Relaxed crystal structures

MgRuSn4 (I4/mcm), relaxed in PBE:
{"group": "I4/mcm", "cell": {"a": 6.841, "c": 11.394}, "sites": [["Mg", "4c", 0, 0, 0], ["Ru", "4a", 0, 0, 0.25], ["Sn", "16l", 0.155, 0.655, 0.1399]]}

Y2Mg2Ru (I4/mmm), relaxed in PBE:
{"group": "I4/mmm", "cell": {"a": 3.432, "c": 20.415}, "sites": [["Ru", "2a", 0, 0, 0], ["Y", "4e", 0, 0, 0.4192], ["Mg", "4e", 0, 0, 0.2028]]}

Mg3Ag4Sn (Im-3m), relaxed in PBE:
{"group": "Im-3m", "cell": {"a": 6.772}, "sites": [["Sn", "2a", 0, 0, 0], ["Mg", "6b", 0, 0.5, 0.5], ["Ag", "8c", 0.25, 0.25, 0.25]]}

Mg4Au5Sn4 (P-43m), relaxed in PBE:
{"group": "P-43m", "cell": {"a": 6.616}, "sites": [["Au", "1a", 0, 0, 0], ["Au", "1b", 0.5, 0.5, 0.5], ["Au", "3d", 0.5, 0, 0], ["Sn", "4e", 0.2552, 0.2552, 0.2552], ["Mg", "4e", 0.7474, 0.7474, 0.7474]]}

MgAgSn (F-43m), relaxed in PBE:
{"group": "F-43m", "cell": {"a": 6.55}, "sites": [["Mg", "4b", 0.5, 0.5, 0.5], ["Ag", "4c", 0.25, 0.25, 0.25], ["Sn", "4a", 0, 0, 0]]}

Mg3Ag4Sn5 (P-43m), relaxed in PBE:
{"group": "P-43m", "cell": {"a": 6.614}, "sites": [["Sn", "1a", 0, 0, 0], ["Mg", "3c", 0, 0.5, 0.5], ["Sn", "1b", 0.5, 0.5, 0.5], ["Sn", "3d", 0.5, 0, 0], ["Ag", "4e", 0.2541, 0.2541, 0.2541]]}

Nd3MgRu2 (P4/mmm), relaxed in PBE:
{"group": "P4/mmm", "cell": {"a": 3.529, "c": 11.906}, "sites": [["Mg", "1a", 0, 0, 0], ["Nd", "2h", 0.5, 0.5, 0.2067], ["Ru", "2g", 0, 0, 0.3445], ["Nd", "1d", 0.5, 0.5, 0.5]]}

MgAg2Sn (I4/mmm), relaxed in PBE:
{"group": "I4/mmm", "cell": {"a": 4.389, "c": 8.373}, "sites": [["Sn", "2a", 0, 0, 0], ["Mg", "2b", 0, 0, 0.5], ["Ag", "4d", 0, 0.5, 0.25]]}

MgAg2Sn (Pmmn), relaxed in PBE:
{"group": "Pmmn", "origin": 2, "cell": {"a": 5.024, "b": 6.066, "c": 5.242}, "sites": [["Sn", "2a", 0.25, 0.25, 0.1833], ["Mg", "2b", 0.25, 0.75, 0.1791], ["Ag", "4e", 0.25, -0.0023, 0.6698]]}

MgAg2Sn (Pmma), relaxed in PBE:
{"group": "Pmma", "cell": {"a": 10.02, "b": 6.113, "c": 5.24}, "sites": [["Sn", "2a", 0, 0, 0], ["Mg", "2b", 0, 0.5, 0], ["Ag", "4h", 0, 0.2515, 0.5], ["Mg", "2e", 0.25, 0, 0.353], ["Sn", "2f", 0.25, 0.5, 0.3607], ["Ag", "4k", 0.25, 0.249, 0.8435]]}
